Relaxed structures from a DFT study of a stack of monoclinic HfO2(010) between W(110) electrodes

They can include metastable forms and reference structures, such as a clean host or a free molecule. Learned potentials proposed many of the starting structures, and made any amorphous part.

A periodic cell (Hf56O112W75), relaxed in r2SCAN:
243
Lattice="10.59 0 0 -1.6816 10.0883 0 0.0803 -0.7164 30.0287" pbc="T T T"
W 5.754 4.886 0.001
W 0.772 6.171 0.046
W 6.137 7.561 0.023
W 5.552 2.251 0.088
W 8.521 5.529 0.138
W 3.328 6.871 0.091
W 3.214 4.241 0.159
W 4.106 0.467 2.167
W 6.84 1.146 2.153
W 9.549 1.818 2.152
W 1.66 2.479 2.188
W 4.369 3.16 2.238
W 7.091 3.84 2.236
W 9.814 4.492 2.208
W 1.908 5.169 2.25
W 7.354 6.531 2.22
W -0.527 7.198 2.225
W 2.184 7.88 2.232
W 4.895 8.558 2.182
W 7.628 9.215 2.178
W -0.264 9.888 2.167
W 4.665 5.857 2.268
W 8.075 0.14 4.399
W 0.191 0.816 4.429
W 2.892 1.484 4.435
W 5.613 2.15 4.429
W 8.329 2.825 4.421
W 5.873 4.849 4.447
W 6.136 7.548 4.43
W 8.842 8.21 4.433
W 0.941 8.894 4.44
W 3.669 9.561 4.42
W 0.441 3.494 4.455
W 3.149 4.17 4.483
W 8.588 5.519 4.458
W 0.697 6.2 4.468
W 3.409 6.871 4.46
W 6.833 1.149 6.622
W 9.57 1.799 6.644
W 4.929 8.567 6.633
W 4.118 0.485 6.654
W 4.378 3.174 6.691
W 7.109 3.84 6.672
W -0.746 4.525 6.705
W 1.903 5.163 6.711
W 4.662 5.872 6.66
W 7.383 6.52 6.682
W -0.538 7.181 6.712
W 2.181 7.878 6.671
W 7.604 9.201 6.656
W -0.267 9.885 6.68
W 1.658 2.498 6.752
W 8.357 2.866 8.715
W 3.348 6.896 8.725
W 3.671 9.572 8.793
W 8.049 0.166 8.909
W 0.048 0.753 8.861
W 2.96 1.504 8.921
W 5.644 2.134 8.891
W 3.209 4.234 8.852
W 5.908 4.869 8.88
W 6.099 7.525 8.863
W 0.861 8.924 8.88
W 0.64 6.229 8.987
W 8.809 8.187 8.961
W 0.481 3.498 9.114
W 8.568 5.474 9.057
O 2.308 3.045 10.303
O 2.6 0.134 10.614
O 0.076 1.878 10.563
O 4.52 4.781 10.563
O 5.553 7.525 10.848
O 3.61 9.524 10.814
O 7.946 0.066 10.879
O 5.894 2.37 11.011
Hf 7.299 8.512 11.441
Hf 7.821 3.465 11.524
Hf 3.971 2.942 11.588
Hf 1.956 8.655 11.558
Hf 0.139 5.726 11.93
Hf 0.992 0.75 11.951
Hf 5.439 5.919 12.035
Hf 6.349 0.566 12.102
O 1.83 6.853 12.503
O 2.659 1.786 12.672
O 7.934 1.855 12.731
O 7.157 6.868 12.694
O 9.225 4.413 12.785
O 8.511 9.511 12.883
O 4.002 4.42 13.046
O 6.607 4.412 12.999
O 1.235 4.506 13.12
O 0.568 9.379 13.085
O 3.173 9.495 13.192
O 5.155 1.933 13.299
O -0.792 6.874 13.322
O 5.846 9.41 13.271
O 4.428 6.895 13.445
O 0.081 1.807 13.453
Hf 8.949 0.734 14.135
Hf 2.708 5.781 14.067
Hf 8.107 5.77 14.075
Hf 3.577 0.732 14.187
Hf 0.102 3.511 14.548
Hf -0.752 8.546 14.537
Hf 5.348 3.562 14.613
Hf 4.511 8.569 14.651
O 8.942 2.478 15.216
O 2.742 7.503 15.229
O 8.11 7.505 15.193
O 3.655 2.476 15.28
O 6.805 4.905 15.548
O 2.324 -0.142 15.613
O 10.3 -0.144 15.631
O 1.524 4.908 15.617
O 9.463 4.921 15.604
O 4.978 -0.121 15.738
O 7.659 -0.113 15.679
O 4.15 4.931 15.682
O 6.294 2.445 16.007
O 0.995 2.475 16.041
O 0.139 7.502 16.026
O 5.45 7.504 16.074
Hf 2.72 3.538 16.744
Hf 8.017 3.516 16.694
Hf 1.873 8.56 16.746
Hf 7.196 8.559 16.711
Hf 0.14 5.768 17.139
Hf 0.973 0.739 17.157
Hf 6.287 0.733 17.183
Hf 5.429 5.785 17.177
O 2.704 1.781 17.818
O 8.013 1.8 17.814
O 1.868 6.828 17.83
O 7.186 6.816 17.801
O 3.997 4.404 18.21
O 6.644 4.378 18.235
O 9.301 4.395 18.15
O 3.167 9.427 18.224
O 8.465 9.437 18.167
O 1.351 4.392 18.275
O 0.512 9.431 18.258
O 5.822 9.425 18.276
O 0.069 1.789 18.639
O 5.362 1.8 18.643
O -0.755 6.818 18.634
O 4.525 6.832 18.655
Hf 8.919 0.736 19.31
Hf 3.629 0.752 19.316
Hf 2.781 5.793 19.334
Hf 8.085 5.763 19.297
Hf -0.75 8.543 19.742
Hf 0.07 3.52 19.753
Hf 5.358 3.535 19.751
Hf 4.54 8.576 19.768
O 3.617 2.494 20.392
O 8.91 2.483 20.381
O 2.809 7.514 20.445
O 8.107 7.494 20.386
O 6.788 4.913 20.743
O 2.357 -0.143 20.767
O 7.639 -0.133 20.766
O 10.29 -0.144 20.841
O 1.498 4.93 20.788
O 4.993 -0.121 20.88
O 4.143 4.909 20.906
O 9.439 4.909 20.874
O 0.986 2.474 21.215
O 6.26 2.464 21.219
O 0.169 7.514 21.236
O 5.474 7.484 21.208
Hf 2.702 3.539 21.92
Hf 7.978 3.528 21.887
Hf 7.188 8.544 21.873
Hf 1.891 8.591 21.924
Hf 1.001 0.714 22.308
Hf 6.244 0.772 22.369
Hf 0.142 5.785 22.36
Hf 5.409 5.796 22.381
O 2.732 1.793 22.947
O 8.009 1.77 22.956
O 7.169 6.844 23.053
O 1.864 6.884 23.086
O 5.811 9.359 23.315
O 1.332 4.386 23.442
O 6.598 4.358 23.353
O 9.267 4.363 23.4
O 8.508 9.346 23.371
O 0.534 9.451 23.436
O 3.174 9.462 23.401
O 3.939 4.446 23.457
O 0.098 1.742 23.769
O -0.719 6.827 23.846
O 5.347 1.868 23.872
O 4.483 6.859 23.852
Hf 8.906 0.627 24.365
Hf 3.584 0.812 24.528
Hf 8.097 5.741 24.463
Hf 2.744 5.806 24.541
Hf -0.01 3.426 24.937
Hf 4.56 8.66 24.91
Hf 5.278 3.594 24.998
Hf -0.649 8.599 25.011
O 7.374 0.14 25.618
O 9.078 2.171 25.623
O 3.474 2.552 25.647
O 6.683 5.001 25.73
O 2.381 -0.11 25.925
O 4.947 -0.029 25.939
O 1.313 4.955 25.92
O 8.596 7.182 25.901
O 3.09 7.413 25.953
O 10.13 -0.394 26.086
O 9.26 4.631 26.132
O 3.957 4.948 26.226
O 5.843 7.607 26.294
O 0.537 7.581 26.413
O 0.851 2.412 26.509
O 6.136 2.675 26.599
Hf 2.444 3.609 27.092
Hf 1.979 8.902 27.161
Hf -0.205 5.956 27.318
Hf 6.419 0.757 27.38
Hf 9.934 1.248 27.382
Hf 7.503 4.09 27.365
Hf 7.502 8.093 27.363
Hf 4.518 6.584 27.489
O 8.244 -0.269 27.907
O 8.213 2.185 27.914
O 4.013 8.737 27.884
O 8.526 5.996 28.234
O 0.624 4.338 28.336
O 6.009 5.29 28.258
O 4.512 0.857 28.423
O 2.341 2.408 28.763
W 8.168 -0.592 29.939
W 3.006 0.707 29.874
W 8.378 2.204 29.943
W 3.734 8.71 29.887
W 0.325 -0.003 29.972
W 0.528 2.711 29.951
W 8.956 7.445 29.962
W 1.026 8.151 29.974
